Relaxed structures: P-3m1 TiSe2(0001) on Im-3m K(110)

15 cells of TiSe2(0001) on 8 of K(110), with [11-20] along [001]; the film is strained by −0.3% and −2.3% in the plane and +1.5% along its normal. The learned potential PET-MAD placed the film on the substrate, for up to three pairs of terminations. DFT then relaxed up to 6 Å on each side of the interface, with the rest of the substrate held and the rest of the film rigid, and the same atoms of each slab alone.

The interface (32 K, 60 Se and 30 Ti atoms), relaxed in r2SCAN+rVV10:
122
Lattice="-6.1246 -8.6614 0 9.1868 -12.9921 0 0 0 35.84" pbc="T T F"
K 3.064 -15.159 6.51
K -3.061 -10.828 6.51
K 1.532 -10.828 6.51
K 6.126 -10.828 6.51
K -4.592 -6.497 6.51
K 0.001 -6.497 6.51
K 4.595 -6.497 6.51
K -1.53 -2.167 6.51
K 1.531 -17.323 10.254
K 0 -12.992 10.254
K 4.593 -12.992 10.254
K -1.531 -8.661 10.254
K 3.062 -8.661 10.254
K -3.062 -4.331 10.254
K 1.531 -4.331 10.254
K 0 0 10.254
K -1.419 -15.24 13.832
K -4.51 -6.551 13.844
K 3.172 -15.228 14.034
K -2.986 -10.893 13.972
K 1.583 -10.865 14.015
K 6.232 -10.908 14.042
K 0.092 -6.544 13.97
K -1.411 -2.249 14.119
K -1.24 -8.849 17.725
K -0.036 -13.537 17.773
K 3.93 -12.501 17.824
K -5.403 -8.579 17.803
K 3.536 -8.433 17.759
K -2.872 -4.999 17.807
K 2.058 -4.68 17.781
K 1.687 -17.408 17.856
Se -0.363 -15.952 20.072
Se -1.857 -12.707 20.122
Se 0.271 -9.898 20.142
Se -3.294 -9.573 20.147
Se 2.21 -6.958 20.123
Se -1.225 -6.65 20.146
Se 4.495 -19.385 20.186
Se 1.741 -13.038 20.208
Se 3.723 -10.242 20.21
Se 3.181 -16.189 20.252
Se 7.169 -10.549 20.256
Se 0.723 -3.724 20.276
Se 6.562 -16.427 20.373
Se 8.517 -13.656 20.372
Se 5.192 -13.38 20.401
Ti 1.449 -15.072 21.738
Ti 0.019 -11.887 21.722
Ti 5.535 -9.282 21.74
Ti 2.06 -8.998 21.724
Ti -1.41 -8.714 21.708
Ti 4.085 -6.1 21.664
Ti 2.864 -18.232 21.791
Ti -3.48 -11.585 21.754
Ti -4.893 -8.418 21.806
Ti 0.612 -5.802 21.755
Ti -2.847 -5.532 21.806
Ti 3.514 -12.191 21.878
Ti 4.915 -15.362 21.963
Ti 6.965 -12.452 21.965
Ti -0.812 -2.637 21.977
Se -0.238 -13.908 23.209
Se -1.624 -10.723 23.231
Se 3.872 -8.094 23.213
Se 0.407 -7.85 23.231
Se 2.465 -4.964 23.237
Se 1.2 -17.061 23.271
Se 1.803 -10.992 23.276
Se -3.029 -7.576 23.277
Se 2.699 -20.22 23.371
Se 4.679 -17.423 23.366
Se 3.192 -14.198 23.371
Se 5.288 -11.233 23.376
Se -1.018 -4.727 23.361
Se 1.079 -1.76 23.364
Se 6.729 -14.476 23.484
Se 4.459 -19.365 26.392
Se 6.501 -16.478 26.392
Se 3.03 -16.189 26.392
Se -0.441 -15.9 26.392
Se 8.542 -13.591 26.392
Se 5.072 -13.302 26.392
Se 1.601 -13.013 26.392
Se -1.87 -12.724 26.392
Se 7.113 -10.415 26.392
Se 3.643 -10.126 26.392
Se 0.172 -9.837 26.392
Se -3.299 -9.549 26.392
Se 2.213 -6.95 26.392
Se -1.257 -6.661 26.392
Se 0.784 -3.774 26.392
Ti 2.813 -18.218 27.929
Ti 4.855 -15.331 27.929
Ti 1.384 -15.042 27.929
Ti 6.896 -12.443 27.929
Ti 3.426 -12.155 27.929
Ti -0.045 -11.866 27.929
Ti -3.515 -11.577 27.929
Ti 5.467 -9.268 27.929
Ti 1.997 -8.979 27.929
Ti -1.474 -8.69 27.929
Ti -4.944 -8.401 27.929
Ti 4.038 -6.092 27.929
Ti 0.568 -5.803 27.929
Ti -2.903 -5.514 27.929
Ti -0.861 -2.627 27.929
Se 2.607 -20.223 29.466
Se 4.649 -17.336 29.466
Se 1.178 -17.047 29.466
Se 6.69 -14.449 29.466
Se 3.22 -14.16 29.466
Se -0.251 -13.871 29.466
Se 5.261 -11.273 29.466
Se 1.791 -10.984 29.466
Se -1.68 -10.695 29.466
Se 3.832 -8.097 29.466
Se 0.362 -7.808 29.466
Se -3.109 -7.52 29.466
Se 2.403 -4.921 29.466
Se -1.067 -4.633 29.466
Se 0.974 -1.745 29.466

The strained slab of P-3m1 TiSe2(0001) alone (60 Se and 30 Ti atoms), relaxed in r2SCAN+rVV10:
90
Lattice="-6.1246 -8.6614 0 9.1868 -12.9921 0 0 0 22.4" pbc="T T F"
Se 4.508 -19.39 6.654
Se 6.549 -16.502 6.654
Se 3.079 -16.214 6.654
Se -0.392 -15.925 6.654
Se 8.591 -13.615 6.654
Se 5.12 -13.326 6.654
Se 1.65 -13.038 6.654
Se -1.821 -12.749 6.654
Se 7.162 -10.439 6.654
Se 3.691 -10.151 6.654
Se 0.221 -9.862 6.654
Se -3.25 -9.573 6.654
Se 2.262 -6.975 6.654
Se -1.208 -6.686 6.654
Se 0.833 -3.799 6.654
Ti 2.867 -18.229 8.19
Ti 4.909 -15.342 8.19
Ti 1.438 -15.053 8.19
Ti 6.95 -12.455 8.19
Ti 3.48 -12.166 8.19
Ti 0.009 -11.878 8.19
Ti -3.461 -11.589 8.19
Ti 5.521 -9.279 8.19
Ti 2.051 -8.99 8.19
Ti -1.42 -8.702 8.19
Ti -4.89 -8.413 8.19
Ti 4.092 -6.103 8.19
Ti 0.622 -5.815 8.19
Ti -2.849 -5.526 8.19
Ti -0.807 -2.639 8.19
Se 2.655 -20.243 9.728
Se 4.697 -17.356 9.728
Se 1.226 -17.068 9.728
Se 6.739 -14.469 9.728
Se 3.268 -14.18 9.728
Se -0.203 -13.892 9.728
Se 5.309 -11.293 9.728
Se 1.839 -11.005 9.728
Se -1.632 -10.716 9.728
Se 3.88 -8.117 9.728
Se 0.41 -7.829 9.728
Se -3.061 -7.54 9.728
Se 2.451 -4.942 9.728
Se -1.019 -4.653 9.728
Se 1.022 -1.766 9.728
Se 4.496 -19.374 12.671
Se 6.538 -16.487 12.671
Se 3.067 -16.198 12.671
Se -0.403 -15.91 12.671
Se 8.579 -13.6 12.671
Se 5.109 -13.311 12.671
Se 1.638 -13.022 12.671
Se -1.833 -12.734 12.671
Se 7.15 -10.424 12.671
Se 3.68 -10.135 12.671
Se 0.209 -9.847 12.671
Se -3.262 -9.558 12.671
Se 2.25 -6.959 12.671
Se -1.22 -6.671 12.671
Se 0.821 -3.784 12.671
Ti 2.85 -18.227 14.209
Ti 4.892 -15.34 14.209
Ti 1.421 -15.051 14.209
Ti 6.933 -12.453 14.209
Ti 3.463 -12.164 14.209
Ti -0.008 -11.875 14.209
Ti -3.478 -11.587 14.209
Ti 5.504 -9.277 14.209
Ti 2.034 -8.988 14.209
Ti -1.437 -8.699 14.209
Ti -4.907 -8.411 14.209
Ti 4.075 -6.101 14.209
Ti 0.605 -5.812 14.209
Ti -2.866 -5.524 14.209
Ti -0.824 -2.636 14.209
Se 2.644 -20.232 15.745
Se 4.686 -17.345 15.745
Se 1.215 -17.056 15.745
Se 6.727 -14.458 15.745
Se 3.257 -14.169 15.745
Se -0.214 -13.881 15.745
Se 5.298 -11.282 15.745
Se 1.828 -10.993 15.745
Se -1.643 -10.705 15.745
Se 3.869 -8.106 15.745
Se 0.399 -7.818 15.745
Se -3.072 -7.529 15.745
Se 2.44 -4.931 15.745
Se -1.03 -4.642 15.745
Se 1.011 -1.755 15.745
